Relaxed structures from a DFT study of these cases:
- bis(cyclopentadienyl)ruthenium adsorbed on a full inhibitor layer of trimethoxy(propyl)silane (bound by Si(nPr)(OMe)3 → SiC6H15O3* + ½ H2; 1.9 per nm²) on bare Ru(0001)
- the reaction RuCp2 → C10H9Ru* + H* (by C-H scission; RuCp2 = bis(cyclopentadienyl)ruthenium) at a full inhibitor layer of trimethoxy(propyl)silane (bound by Si(nPr)(OMe)3 → SiC6H15O3* + ½ H2; 1.9 per nm²) on bare Ru(0001)
- the reaction [C6H15O3Si]* + RuCp2 → C5H5* + [C6H15O3Si]Ru(C5H5)* (RuCp2 = bis(cyclopentadienyl)ruthenium) at a full inhibitor layer of trimethoxy(propyl)silane (bound by Si(nPr)(OMe)3 → SiC6H15O3* + ½ H2; 1.9 per nm²) on bare Ru(0001)
- bis(cyclopentadienyl)ruthenium adsorbed on a full inhibitor layer of trimethoxy(propyl)silane (bound by Si(nPr)(OMe)3 → SiC6H15O3* + ½ H2; 1.9 per nm²), less one molecule per cell, on bare Ru(0001)
- the reaction RuCp2 → C10H9Ru* + H* (by C-H scission; RuCp2 = bis(cyclopentadienyl)ruthenium) at a full inhibitor layer of trimethoxy(propyl)silane (bound by Si(nPr)(OMe)3 → SiC6H15O3* + ½ H2; 1.9 per nm²), less one molecule per cell, on bare Ru(0001)

They can include metastable forms and reference structures, such as a clean host or a free molecule. Learned potentials proposed many of the starting structures, and made any amorphous part.

A slab (C18H45O9Ru100Si3), relaxed in r2SCAN+rVV10 with the first 50 atoms held:
175
Lattice="13.485 0 0 -6.7425 11.6784 0 0 0 27.5" pbc="T T F"
Ru 0 1.557 6
Ru 2.697 1.557 6
Ru 5.394 1.557 6
Ru 8.091 1.557 6
Ru 10.788 1.557 6
Ru -1.349 3.893 6
Ru 1.348 3.893 6
Ru 4.045 3.893 6
Ru 6.742 3.893 6
Ru 9.439 3.893 6
Ru -2.697 6.229 6
Ru 0 6.229 6
Ru 2.697 6.229 6
Ru 5.394 6.229 6
Ru 8.091 6.229 6
Ru -4.046 8.564 6
Ru -1.349 8.564 6
Ru 1.348 8.564 6
Ru 4.045 8.564 6
Ru 6.742 8.564 6
Ru -5.394 10.9 6
Ru -2.697 10.9 6
Ru 0 10.9 6
Ru 2.697 10.9 6
Ru 5.394 10.9 6
Ru 1.348 0.779 8.126
Ru 4.045 0.779 8.126
Ru 6.742 0.779 8.126
Ru 9.439 0.779 8.126
Ru 12.136 0.779 8.126
Ru 0 3.114 8.126
Ru 2.697 3.114 8.126
Ru 5.394 3.114 8.126
Ru 8.091 3.114 8.126
Ru 10.788 3.114 8.126
Ru -1.349 5.45 8.126
Ru 1.348 5.45 8.126
Ru 4.045 5.45 8.126
Ru 6.742 5.45 8.126
Ru 9.439 5.45 8.126
Ru -2.697 7.786 8.126
Ru 0 7.786 8.126
Ru 2.697 7.786 8.126
Ru 5.394 7.786 8.126
Ru 8.091 7.786 8.126
Ru -4.046 10.121 8.126
Ru -1.349 10.121 8.126
Ru 1.348 10.121 8.126
Ru 4.045 10.121 8.126
Ru 6.742 10.121 8.126
Ru 10.788 1.544 10.243
Ru 2.688 1.558 10.242
Ru 5.39 1.563 10.25
Ru 4.046 3.892 10.243
Ru -2.693 6.22 10.248
Ru 5.393 6.229 10.249
Ru -1.344 8.573 10.243
Ru 4.044 8.564 10.249
Ru -2.696 10.9 10.245
Ru 2.698 10.896 10.237
Ru 8.09 1.546 10.251
Ru 0 1.558 10.251
Ru -1.338 3.901 10.264
Ru 1.348 3.9 10.266
Ru 6.746 3.891 10.274
Ru 9.437 3.901 10.254
Ru -0.002 6.229 10.256
Ru 2.695 6.233 10.254
Ru 8.093 6.236 10.254
Ru -4.055 8.568 10.264
Ru 1.345 8.564 10.256
Ru 6.748 8.564 10.251
Ru -5.391 10.899 10.265
Ru 0.001 10.9 10.264
Ru 5.394 10.906 10.258
Ru 1.355 0.798 12.285
Ru 4.011 0.804 12.279
Ru 6.674 0.776 12.331
Ru 9.454 0.825 12.341
Ru 12.137 0.758 12.274
Ru 0.017 3.091 12.343
Ru 2.732 3.087 12.285
Ru 5.355 3.134 12.295
Ru 8.102 3.093 12.325
Ru 10.8 3.109 12.282
Ru 6.731 5.431 12.313
Ru 9.426 5.438 12.282
Ru 1.378 5.481 12.338
Ru 4.059 5.452 12.287
Ru -2.68 7.786 12.282
Ru 0.004 7.824 12.282
Ru 2.726 7.799 12.285
Ru 5.347 7.782 12.279
Ru -4.02 10.132 12.339
Ru -1.344 10.108 12.275
Ru 1.361 10.111 12.341
Ru 4.048 10.129 12.28
Ru 6.714 10.134 12.344
Ru -1.357 5.489 12.364
Ru 8.07 7.742 12.359
C 9.13 1.708 14.29
H 8.345 2.539 14.287
H 10.983 2.902 14.347
H 6.76 5.669 14.418
H -2.453 7.614 14.394
C -1.493 5.654 14.535
C 8.026 7.446 14.527
O -0.041 3.183 14.624
O 1.368 5.524 14.646
O -4.066 9.973 14.572
O 6.761 10.061 14.642
O 1.656 10.451 14.598
O 6.543 0.659 14.664
H 4.92 1.9 14.845
H -2.372 5.047 14.787
H 3.367 5.925 14.824
H 8.963 6.93 14.778
H 5.897 7.138 14.85
H 4.788 9.452 14.799
H 0.086 1.162 14.889
H 2.277 8.537 14.939
Si 8.146 0.361 15.036
C 10.342 2.276 15.019
C 6.849 6.613 15.022
H -0.808 7.672 14.966
H -2.121 10.495 14.953
H 2.942 4.221 15.08
Si -0.036 4.764 15.147
C -1.724 7.07 15.052
Si 8.082 9.152 15.126
H 3.424 0.099 15.234
H 11.018 1.461 15.304
C 2.63 5.252 15.275
C -3.12 10.707 15.348
C 5.863 1.713 15.367
C 0.431 2.069 15.394
H 1.525 2.059 15.41
H 6.451 2.637 15.358
C 5.519 10.053 15.356
H 5.151 11.079 15.42
C 1.794 9.346 15.496
H 0.811 9.006 15.833
H 9.363 3.982 15.896
C 9.986 3.142 16.222
H 2.565 5.436 16.349
H 5.676 1.401 16.399
H 0.035 2.13 16.409
H 2.409 9.633 16.352
H 5.657 9.635 16.356
H -3.183 10.41 16.397
C 6.942 6.156 16.478
H -3.239 6.596 16.532
C -2.302 7.153 16.464
H 7.846 5.563 16.637
O 8.28 0.374 16.68
H 10.877 3.549 16.707
H 6.081 5.536 16.747
O 0.152 4.531 16.772
H -2.513 8.187 16.75
O 8.108 9.296 16.771
H -5.633 11.377 16.803
H 9.419 2.561 16.953
H -0.195 10.935 17.059
H -1.618 6.73 17.199
H 6.984 7.012 17.155
H 0.688 6.471 17.345
C -5.563 10.514 17.475
C 0.65 11.406 17.577
C 0.493 5.475 17.762
H 7.003 10.463 18.064
H 1.181 10.633 18.138
H -4.725 10.671 18.158
H 6.999 0.462 18.284
H 1.39 5.14 18.289
H -0.319 5.559 18.489

A slab (C22H40O6Ru101Si2), relaxed in r2SCAN+rVV10 with the first 50 atoms held:
171
Lattice="13.485 0 0 -6.7425 11.6784 0 0 0 25" pbc="T T F"
Ru 0 1.557 6
Ru 2.697 1.557 6
Ru 5.394 1.557 6
Ru 8.091 1.557 6
Ru 10.788 1.557 6
Ru -1.349 3.893 6
Ru 1.348 3.893 6
Ru 4.045 3.893 6
Ru 6.742 3.893 6
Ru 9.439 3.893 6
Ru -2.697 6.229 6
Ru 0 6.229 6
Ru 2.697 6.229 6
Ru 5.394 6.229 6
Ru 8.091 6.229 6
Ru -4.046 8.564 6
Ru -1.349 8.564 6
Ru 1.348 8.564 6
Ru 4.045 8.564 6
Ru 6.742 8.564 6
Ru -5.394 10.9 6
Ru -2.697 10.9 6
Ru 0 10.9 6
Ru 2.697 10.9 6
Ru 5.394 10.9 6
Ru 1.348 0.779 8.126
Ru 4.045 0.779 8.126
Ru 6.742 0.779 8.126
Ru 9.439 0.779 8.126
Ru 12.136 0.779 8.126
Ru 0 3.114 8.126
Ru 2.697 3.114 8.126
Ru 5.394 3.114 8.126
Ru 8.091 3.114 8.126
Ru 10.788 3.114 8.126
Ru -1.349 5.45 8.126
Ru 1.348 5.45 8.126
Ru 4.045 5.45 8.126
Ru 6.742 5.45 8.126
Ru 9.439 5.45 8.126
Ru -2.697 7.786 8.126
Ru 0 7.786 8.126
Ru 2.697 7.786 8.126
Ru 5.394 7.786 8.126
Ru 8.091 7.786 8.126
Ru -4.046 10.121 8.126
Ru -1.349 10.121 8.126
Ru 1.348 10.121 8.126
Ru 4.045 10.121 8.126
Ru 6.742 10.121 8.126
Ru 2.694 1.56 10.248
Ru 5.401 1.557 10.248
Ru 9.442 3.896 10.246
Ru -2.693 6.225 10.237
Ru 5.386 6.227 10.247
Ru -1.347 8.568 10.248
Ru 6.745 8.563 10.247
Ru -2.7 10.899 10.247
Ru -0.002 1.557 10.254
Ru 8.088 1.555 10.261
Ru 10.789 1.558 10.252
Ru -1.344 3.893 10.253
Ru 1.343 3.893 10.265
Ru 4.043 3.896 10.256
Ru 6.741 3.893 10.26
Ru -0.003 6.228 10.253
Ru 2.697 6.23 10.256
Ru 8.091 6.231 10.255
Ru -4.049 8.565 10.272
Ru 1.349 8.563 10.26
Ru 4.042 8.567 10.258
Ru -5.396 10.896 10.255
Ru 0.003 10.909 10.251
Ru 2.695 10.902 10.268
Ru 5.394 10.901 10.251
Ru 12.146 0.75 12.285
Ru 1.359 0.752 12.298
Ru 4.006 0.783 12.291
Ru 9.468 0.795 12.349
Ru -0.007 3.085 12.341
Ru 2.723 3.099 12.283
Ru 5.361 3.126 12.31
Ru 8.113 3.146 12.289
Ru 10.765 3.12 12.275
Ru 4.033 5.438 12.29
Ru 6.735 5.424 12.317
Ru 9.44 5.418 12.277
Ru -2.69 7.808 12.299
Ru 0.006 7.8 12.275
Ru 2.7 7.783 12.28
Ru 5.371 7.803 12.333
Ru 8.109 7.788 12.327
Ru -1.375 10.112 12.278
Ru 1.345 10.094 12.34
Ru 4.065 10.129 12.283
Ru -4.023 10.153 12.302
Ru 6.734 10.16 12.3
Ru 6.709 0.807 12.357
Ru -1.38 5.473 12.355
Ru 1.374 5.465 12.351
H 6.611 5.806 14.372
C 6.733 6.908 14.397
H -2.441 7.626 14.396
C 6.453 0.85 14.525
H 5.454 2.802 14.48
C -1.582 5.617 14.52
O 9.393 0.741 14.607
O -0.1 3.126 14.613
O 1.258 10.132 14.615
H 5.627 0.14 14.686
H 7.995 3.195 14.727
O 1.283 5.467 14.688
C 7.988 7.571 14.741
H -2.497 5.056 14.766
H 8.956 7.093 14.765
H 4.605 7.596 14.784
C 5.659 7.828 14.773
H -0.757 7.598 14.864
H 1.898 8.207 14.864
H 0.259 1.151 15.032
H 1.712 2.158 14.969
H 3.246 5.951 14.966
C -1.701 7.054 15.02
Si 7.969 0.053 15.111
H 11.37 0.938 15.103
H 10.424 2.442 15.144
Si -0.134 4.718 15.13
C 6.106 2.2 15.162
C 7.679 8.884 15.243
H 3.127 9.446 15.234
C 0.67 2.126 15.305
C 6.263 9.039 15.262
C 2.067 9.184 15.326
C 10.407 1.374 15.388
H 2.85 4.287 15.411
C 2.493 5.321 15.445
H -5.077 9.636 15.504
H 5.726 9.934 15.54
C 7.293 3.061 15.566
H 6.977 4.062 15.868
H 5.459 2.044 16.039
H 10.206 1.221 16.449
H 0.615 2.289 16.382
H 7.85 2.611 16.395
H 1.777 9.165 16.379
H 2.319 5.632 16.477
C -2.163 7.229 16.468
H -3.102 6.695 16.643
Ru 6.804 7.414 16.596
O 8.187 0.001 16.75
H -2.333 8.286 16.693
O 0.019 4.625 16.776
H -2.013 4.423 17.216
H -1.415 6.844 17.165
H -0.116 10.395 17.287
H 6.348 0.438 17.62
H -1.006 3.01 17.597
C -1.029 4.106 17.579
H 5.592 4.947 17.63
C 0.365 11.329 17.603
H 8.271 5.17 17.785
C 6.137 5.824 17.945
C 7.557 5.941 18.032
C 5.564 7.071 18.344
H 4.51 7.3 18.393
C 7.866 7.259 18.488
H -0.898 4.473 18.598
H 0.758 11.194 18.611
H 8.856 7.657 18.654
C 6.634 7.959 18.68
H 6.529 8.977 19.019

A slab (C12H30O6Ru100Si2), relaxed in r2SCAN+rVV10 with the first 50 atoms held:
150
Lattice="13.485 0 0 -6.7425 11.6784 0 0 0 27.5" pbc="T T F"
Ru 0 1.557 6
Ru 2.697 1.557 6
Ru 5.394 1.557 6
Ru 8.091 1.557 6
Ru 10.788 1.557 6
Ru -1.349 3.893 6
Ru 1.348 3.893 6
Ru 4.045 3.893 6
Ru 6.742 3.893 6
Ru 9.439 3.893 6
Ru -2.697 6.229 6
Ru 0 6.229 6
Ru 2.697 6.229 6
Ru 5.394 6.229 6
Ru 8.091 6.229 6
Ru -4.046 8.564 6
Ru -1.349 8.564 6
Ru 1.348 8.564 6
Ru 4.045 8.564 6
Ru 6.742 8.564 6
Ru -5.394 10.9 6
Ru -2.697 10.9 6
Ru 0 10.9 6
Ru 2.697 10.9 6
Ru 5.394 10.9 6
Ru 1.348 0.779 8.126
Ru 4.045 0.779 8.126
Ru 6.742 0.779 8.126
Ru 9.439 0.779 8.126
Ru 12.136 0.779 8.126
Ru 0 3.114 8.126
Ru 2.697 3.114 8.126
Ru 5.394 3.114 8.126
Ru 8.091 3.114 8.126
Ru 10.788 3.114 8.126
Ru -1.349 5.45 8.126
Ru 1.348 5.45 8.126
Ru 4.045 5.45 8.126
Ru 6.742 5.45 8.126
Ru 9.439 5.45 8.126
Ru -2.697 7.786 8.126
Ru 0 7.786 8.126
Ru 2.697 7.786 8.126
Ru 5.394 7.786 8.126
Ru 8.091 7.786 8.126
Ru -4.046 10.121 8.126
Ru -1.349 10.121 8.126
Ru 1.348 10.121 8.126
Ru 4.045 10.121 8.126
Ru 6.742 10.121 8.126
Ru 5.398 1.554 10.244
Ru 6.743 3.896 10.244
Ru -2.694 6.225 10.244
Ru 5.393 6.226 10.248
Ru -1.35 8.569 10.247
Ru 6.746 8.563 10.248
Ru -2.697 10.899 10.243
Ru 0.002 10.903 10.25
Ru -0.003 1.554 10.258
Ru 2.694 1.56 10.251
Ru 8.087 1.554 10.252
Ru 10.788 1.557 10.257
Ru -1.345 3.894 10.253
Ru 1.347 3.893 10.268
Ru 4.041 3.896 10.261
Ru 9.439 3.895 10.252
Ru -0.001 6.227 10.253
Ru 2.7 6.231 10.263
Ru 8.087 6.232 10.256
Ru -4.051 8.566 10.264
Ru 1.35 8.564 10.258
Ru 4.044 8.567 10.251
Ru -5.393 10.898 10.255
Ru 2.694 10.901 10.268
Ru 5.391 10.902 10.252
Ru 1.354 0.746 12.298
Ru 12.146 0.749 12.287
Ru 4.007 0.78 12.29
Ru 6.702 0.796 12.34
Ru 9.46 0.802 12.35
Ru -0.004 3.088 12.341
Ru 2.721 3.092 12.286
Ru 5.371 3.13 12.311
Ru 10.768 3.118 12.278
Ru 8.112 3.156 12.282
Ru 9.405 5.449 12.293
Ru -1.378 5.471 12.341
Ru 1.375 5.47 12.348
Ru 4.074 5.468 12.297
Ru 6.748 5.463 12.305
Ru -2.713 7.803 12.311
Ru 0.001 7.803 12.273
Ru 2.726 7.789 12.284
Ru 5.396 7.786 12.306
Ru 8.075 7.785 12.305
Ru -4.043 10.13 12.307
Ru -1.379 10.113 12.281
Ru 1.338 10.099 12.34
Ru 4.089 10.106 12.293
Ru 6.735 10.121 12.306
H 5.506 2.884 14.335
H -2.56 7.558 14.359
C 6.467 0.927 14.496
C -1.578 5.609 14.496
O 9.366 0.79 14.604
O -0.071 3.151 14.604
O 1.294 5.507 14.647
O 1.248 10.172 14.595
H 5.57 0.339 14.745
H 7.214 2.95 14.798
H -2.474 5.026 14.756
H -0.839 7.637 14.771
H 1.778 2.248 14.934
H 1.688 8.205 14.949
H 0.361 1.188 15.039
C 6.294 2.368 14.959
H 3.202 6.168 15.004
C -1.752 7.051 14.962
Si 7.951 0.085 15.111
H 11.327 1.125 15.11
H 10.276 2.563 15.133
Si -0.11 4.748 15.118
H 3.085 9.302 15.075
H 2.99 4.418 15.186
C 0.744 2.179 15.29
C 2.021 9.184 15.302
C 10.336 1.498 15.384
C 2.53 5.392 15.38
H 10.142 1.339 16.446
H 0.707 2.352 16.367
C 5.806 2.563 16.395
H 2.337 5.521 16.446
C -2.19 7.245 16.413
H 1.853 9.279 16.376
H 4.877 2.012 16.565
H 5.619 3.621 16.595
H -3.124 6.709 16.603
H -2.363 8.303 16.623
O 8.153 0.036 16.745
O 0.058 4.676 16.757
H 6.551 2.209 17.109
H -1.429 6.874 17.102
H -1.967 4.421 17.207
H -0.603 11.387 17.203
H -0.907 3.065 17.649
C -0.974 4.156 17.583
C 0.397 11.258 17.628
H 0.541 10.2 17.863
H 7.2 0.154 18.554
H -0.858 4.574 18.583

A slab (C22H40O6Ru101Si2), relaxed in r2SCAN+rVV10 with the first 50 atoms held:
171
Lattice="13.485 0 0 -6.7425 11.6784 0 0 0 25" pbc="T T F"
Ru 0 1.557 6
Ru 2.697 1.557 6
Ru 5.394 1.557 6
Ru 8.091 1.557 6
Ru 10.788 1.557 6
Ru -1.349 3.893 6
Ru 1.348 3.893 6
Ru 4.045 3.893 6
Ru 6.742 3.893 6
Ru 9.439 3.893 6
Ru -2.697 6.229 6
Ru 0 6.229 6
Ru 2.697 6.229 6
Ru 5.394 6.229 6
Ru 8.091 6.229 6
Ru -4.046 8.564 6
Ru -1.349 8.564 6
Ru 1.348 8.564 6
Ru 4.045 8.564 6
Ru 6.742 8.564 6
Ru -5.394 10.9 6
Ru -2.697 10.9 6
Ru 0 10.9 6
Ru 2.697 10.9 6
Ru 5.394 10.9 6
Ru 1.348 0.779 8.126
Ru 4.045 0.779 8.126
Ru 6.742 0.779 8.126
Ru 9.439 0.779 8.126
Ru 12.136 0.779 8.126
Ru 0 3.114 8.126
Ru 2.697 3.114 8.126
Ru 5.394 3.114 8.126
Ru 8.091 3.114 8.126
Ru 10.788 3.114 8.126
Ru -1.349 5.45 8.126
Ru 1.348 5.45 8.126
Ru 4.045 5.45 8.126
Ru 6.742 5.45 8.126
Ru 9.439 5.45 8.126
Ru -2.697 7.786 8.126
Ru 0 7.786 8.126
Ru 2.697 7.786 8.126
Ru 5.394 7.786 8.126
Ru 8.091 7.786 8.126
Ru -4.046 10.121 8.126
Ru -1.349 10.121 8.126
Ru 1.348 10.121 8.126
Ru 4.045 10.121 8.126
Ru 6.742 10.121 8.126
Ru -0.003 1.553 10.238
Ru 2.702 1.557 10.242
Ru 4.036 3.897 10.249
Ru -2.687 6.233 10.242
Ru 0.004 6.232 10.237
Ru 5.39 6.215 10.245
Ru -4.05 8.564 10.242
Ru 4.03 8.568 10.236
Ru 6.756 8.563 10.247
Ru -5.401 10.893 10.223
Ru 5.394 10.895 10.227
Ru 5.405 1.543 10.255
Ru 8.089 1.55 10.262
Ru 10.792 1.564 10.26
Ru -1.338 3.899 10.252
Ru 1.347 3.895 10.261
Ru 6.746 3.897 10.25
Ru 9.437 3.879 10.259
Ru 2.697 6.223 10.254
Ru 8.09 6.258 10.284
Ru -1.35 8.557 10.253
Ru 1.342 8.562 10.258
Ru -2.696 10.897 10.251
Ru 0.012 10.911 10.267
Ru 2.689 10.905 10.27
Ru 1.375 0.742 12.268
Ru 12.163 0.746 12.268
Ru 4.008 0.796 12.285
Ru 9.505 0.784 12.336
Ru 0.049 3.046 12.326
Ru 2.728 3.093 12.274
Ru 5.357 3.128 12.29
Ru 8.075 3.134 12.291
Ru 10.833 3.132 12.306
Ru -1.389 5.43 12.347
Ru 4.046 5.436 12.293
Ru 6.73 5.401 12.284
Ru 9.427 5.435 12.296
Ru 1.349 5.462 12.341
Ru 5.324 7.75 12.32
Ru -2.685 7.781 12.304
Ru -0.02 7.759 12.278
Ru 2.7 7.779 12.279
Ru -1.381 10.106 12.326
Ru 1.384 10.092 12.339
Ru 4.052 10.121 12.262
Ru -4.049 10.161 12.321
Ru 6.75 0.846 12.381
Ru 6.746 10.142 12.362
Ru 8.101 7.743 12.511
C 6.49 8.22 14.065
H -0.69 10.389 14.118
H 11.228 3.47 14.248
H 5.381 7.834 14.15
C -1.995 4.587 14.261
H 9.417 5.335 14.278
H 7.626 3.183 14.519
Ru -3.543 9.019 14.546
C 6.764 9.614 14.453
O 9.625 0.846 14.638
C 6.834 1.123 14.552
O 0.134 2.913 14.626
H 5.06 3.307 14.586
C 7.489 7.345 14.633
O 1.483 10.209 14.614
O 0.905 5.512 14.67
C -1.465 9.882 14.732
H 11.65 1.14 14.787
H 7.298 6.287 14.796
H 5.887 0.712 14.904
H 2.15 2.462 14.911
C 10.325 5.286 14.946
H -0.638 7.797 14.885
H 5.938 10.176 14.89
H 1.019 1.1 14.968
Si -0.336 4.456 15.049
H 2.774 6.265 15.022
H 1.611 8.212 15.009
Si 8.219 0.115 15.132
H -2.929 6.336 15.127
H 3.151 9.08 15.133
C 7.014 2.523 15.176
C 1.16 2.147 15.26
C -1.303 8.559 15.272
C -5.499 9.534 15.299
C 10.846 0.665 15.362
C 2.079 9.134 15.352
C 5.697 3.211 15.483
C 2.061 5.614 15.53
C 8.307 8.136 15.54
C -2.428 10.576 15.55
H 4.331 11.281 15.482
H -2.722 11.611 15.451
H 2.53 4.636 15.666
H 5.842 4.221 15.877
H 9.675 3.53 16.04
H 7.598 2.477 16.109
H -5.375 10.293 16.065
H 5.123 2.628 16.211
C 9.811 4.603 16.209
H 10.751 1.131 16.345
H 1.086 2.249 16.346
C -2.144 8.43 16.387
H 1.916 9.278 16.422
H 8.846 5.017 16.516
H 1.763 6.024 16.495
H 8.639 7.724 16.489
C -2.843 9.661 16.559
O -0.292 4.577 16.692
O 8.405 0.038 16.77
H 10.513 4.737 17.033
H -2.266 7.541 16.989
H -1.285 2.799 17.167
H -3.569 9.861 17.333
H 0.067 10.48 17.324
H 6.54 0.54 17.547
C -0.724 3.614 17.634
C 0.549 11.424 17.604
H 0.142 3.195 18.153
H -1.366 4.093 18.376
H 0.907 11.347 18.631

A slab (C12H30O6Ru100Si2), relaxed in r2SCAN+rVV10 with the first 50 atoms held:
150
Lattice="13.485 0 0 -6.7425 11.6784 0 0 0 27.5" pbc="T T F"
Ru 0 1.557 6
Ru 2.697 1.557 6
Ru 5.394 1.557 6
Ru 8.091 1.557 6
Ru 10.788 1.557 6
Ru -1.349 3.893 6
Ru 1.348 3.893 6
Ru 4.045 3.893 6
Ru 6.742 3.893 6
Ru 9.439 3.893 6
Ru -2.697 6.229 6
Ru 0 6.229 6
Ru 2.697 6.229 6
Ru 5.394 6.229 6
Ru 8.091 6.229 6
Ru -4.046 8.564 6
Ru -1.349 8.564 6
Ru 1.348 8.564 6
Ru 4.045 8.564 6
Ru 6.742 8.564 6
Ru -5.394 10.9 6
Ru -2.697 10.9 6
Ru 0 10.9 6
Ru 2.697 10.9 6
Ru 5.394 10.9 6
Ru 1.348 0.779 8.126
Ru 4.045 0.779 8.126
Ru 6.742 0.779 8.126
Ru 9.439 0.779 8.126
Ru 12.136 0.779 8.126
Ru 0 3.114 8.126
Ru 2.697 3.114 8.126
Ru 5.394 3.114 8.126
Ru 8.091 3.114 8.126
Ru 10.788 3.114 8.126
Ru -1.349 5.45 8.126
Ru 1.348 5.45 8.126
Ru 4.045 5.45 8.126
Ru 6.742 5.45 8.126
Ru 9.439 5.45 8.126
Ru -2.697 7.786 8.126
Ru 0 7.786 8.126
Ru 2.697 7.786 8.126
Ru 5.394 7.786 8.126
Ru 8.091 7.786 8.126
Ru -4.046 10.121 8.126
Ru -1.349 10.121 8.126
Ru 1.348 10.121 8.126
Ru 4.045 10.121 8.126
Ru 6.742 10.121 8.126
Ru -0.005 1.547 10.25
Ru 2.697 1.556 10.247
Ru 5.398 1.551 10.245
Ru 6.746 3.898 10.247
Ru -2.69 6.234 10.241
Ru 0.004 6.236 10.233
Ru -4.052 8.56 10.246
Ru 4.041 8.565 10.249
Ru 6.744 8.563 10.248
Ru -5.393 10.895 10.248
Ru -2.697 10.9 10.245
Ru 0.003 10.903 10.249
Ru 8.09 1.556 10.252
Ru 10.786 1.56 10.271
Ru -1.341 3.898 10.253
Ru 1.349 3.895 10.266
Ru 4.042 3.895 10.26
Ru 9.434 3.89 10.256
Ru 2.697 6.228 10.267
Ru 5.39 6.223 10.252
Ru 8.08 6.234 10.259
Ru -1.349 8.561 10.254
Ru 1.348 8.562 10.254
Ru 2.695 10.903 10.273
Ru 5.39 10.901 10.252
Ru 1.363 0.732 12.293
Ru 12.151 0.739 12.289
Ru 4.008 0.778 12.29
Ru 6.712 0.798 12.339
Ru 0.052 3.045 12.332
Ru 2.728 3.098 12.284
Ru 5.38 3.131 12.308
Ru 8.089 3.147 12.284
Ru 10.812 3.149 12.315
Ru -1.398 5.451 12.337
Ru 1.338 5.467 12.341
Ru 4.055 5.459 12.304
Ru 6.728 5.465 12.302
Ru 9.405 5.479 12.301
Ru -2.692 7.819 12.294
Ru -0.039 7.785 12.287
Ru 2.721 7.781 12.289
Ru 5.39 7.788 12.306
Ru 8.076 7.801 12.301
Ru -4.039 10.111 12.306
Ru -1.378 10.098 12.285
Ru 1.335 10.094 12.338
Ru 4.082 10.097 12.292
Ru 6.737 10.122 12.305
Ru 9.461 0.787 12.354
H 11.185 3.541 14.23
C -2.032 4.661 14.221
H 5.544 2.914 14.347
H 9.481 5.693 14.352
C 6.518 0.965 14.494
O 9.384 0.819 14.644
O 0.088 2.947 14.608
O 0.914 5.513 14.619
O 1.242 10.173 14.576
H 7.291 2.99 14.657
H 5.614 0.402 14.771
H 11.349 1.317 14.948
C 6.384 2.421 14.918
H 2.711 8.754 14.896
Si -0.369 4.49 14.999
C 10.337 5.357 15.001
Si 7.97 0.077 15.115
H 0.718 1.058 15.083
H 1.998 2.286 15.108
H 2.737 6.32 15.089
H 1.033 8.227 15.184
H 2.658 4.565 15.274
C 1.741 9.049 15.313
H 4.225 11.293 15.282
C 10.608 0.643 15.384
C 0.953 2.088 15.365
C 2.109 5.497 15.43
H -2.784 6.308 15.407
H 9.308 3.568 15.615
C 9.72 4.471 16.078
H 10.433 0.889 16.432
H 0.774 2.248 16.43
C 6.043 2.686 16.384
H 1.857 9.309 16.366
H 1.851 5.614 16.484
H 5.896 3.756 16.554
O -0.408 4.521 16.643
H 8.911 4.982 16.604
H 5.123 2.166 16.665
H 10.473 4.154 16.804
O 1.401 11.65 16.751
H -0.317 6.602 16.858
H 6.849 2.345 17.038
H 0.033 10.171 17.306
C -0.611 5.699 17.407
H 6.23 0.161 17.549
C 0.356 11.179 17.59
H -1.664 5.793 17.685
H -0.012 5.632 18.317
H 0.732 11.15 18.613
